Monoclinic Tl2In3P3S3 from first principles

This crystal was derived from In5P3S3 (Pmm2; itself a constructed crystal) by replacing 40% of the In by Tl in an ordered pattern.

Structure relaxed by r2SCAN in our DFT code. Also run on that structure: the hybrid HSE06 (PySCF). Relaxed separately: PBEsol (our DFT code).

Computing times, on virtual CPUs of a shared AMD EPYC server
Method | k-points | One run
r2SCAN (our DFT code) | 6×2×4 | 69 s on 1 CPU
PBEsol (our DFT code) | 6×2×4 | 42 s on 1 CPU
rSCAN (VASP) | 6×2×4 | not given
B1WC (VASP) | 3×1×2 | not given
HSE06 (PySCF) | 3×1×2 | not given
One run is the wall time to compute the 11-atom cell from scratch, at fixed geometry with those k-points, plus any analysis of its bands, orbitals and charges, which differs between methods.

Spin-orbit coupling is left out of the properties listed below, though the crystal holds Tl. The formation energy's elemental references include orthorhombic P and the S8 molecule.

data_Tl2In3P3S3
_symmetry_space_group_name_H-M 'Pm'
_symmetry_Int_Tables_number 6
_cell_length_a 5.885
_cell_length_b 4.141
_cell_length_c 12.39
_cell_angle_alpha 90
_cell_angle_beta 90.33
_cell_angle_gamma 90
loop_
_atom_site_label
_atom_site_fract_x
_atom_site_fract_y
_atom_site_fract_z
P1 0.2511 0.5 0.9972
P2 0.7502 0 0.8317
P3 0.7722 0 0.1745
S1 0.7589 0 0.4946
S2 0.2758 0.5 0.6574
S3 0.2712 0.5 0.3436
In1 0.0003 0 0.0006
Tl1 0.9983 0 0.6584
In2 0.0203 0 0.3461
In3 0.4982 0.5 0.8282
Tl2 0.5115 0.5 0.1676

At 0 K, r2SCAN finds no imaginary vibration at the zone centre. Its r2SCAN energy of mixing from In5P3S3 and Tl5P3S3 in the Pmm2 structure is +7 meV/atom.

Property | r2SCAN | HSE06 | PBEsol
Band gap (eV) | 0.63 | 1.04 | 0.25
Formation energy (eV/atom) | −0.307 | n/a | −0.166
Volume per atom (Å³) | 27.45 | n/a | 26.88
Bulk modulus (GPa) | n/a | n/a | 34

In r2SCAN the gap is direct; the valence edge is mainly S p; the conduction edge is mainly S p, In s and Tl s.